Relaxed surfaces of GeAsTe (C2/m)

Miller indices refer to the conventional cell with roughly a = 12.0 Å, b = 3.9 Å, c = 7.0 Å, beta = 92.0°. A slab's termination, or an adsorbate's site, needn't be the most stable one. Unless it was free, the lattice is the bulk crystal's, which may come from another functional.

A (100) slab (6 As, 6 Ge and 6 Te atoms), relaxed in r2SCAN+rVV10:
18
Lattice="3.9036 0 0 0 6.971 0 0 0 30.1669" pbc="T T F"
Te 0 4.177 7.09
As 1.952 0.446 7.818
Ge 0 1.909 8.352
Ge 0 5.011 9.556
As 1.952 6.489 10.082
Te 0 2.729 10.831
Te 1.952 4.685 13.234
As 0 0.882 13.932
Ge 1.952 2.367 14.444
Ge 1.952 5.498 15.722
As 0 0.012 16.235
Te 1.952 3.18 16.933
Te 0 5.136 19.336
As 1.952 1.376 20.085
Ge 0 2.854 20.611
Ge 0 5.956 21.815
As 1.952 0.448 22.349
Te 0 3.688 23.077
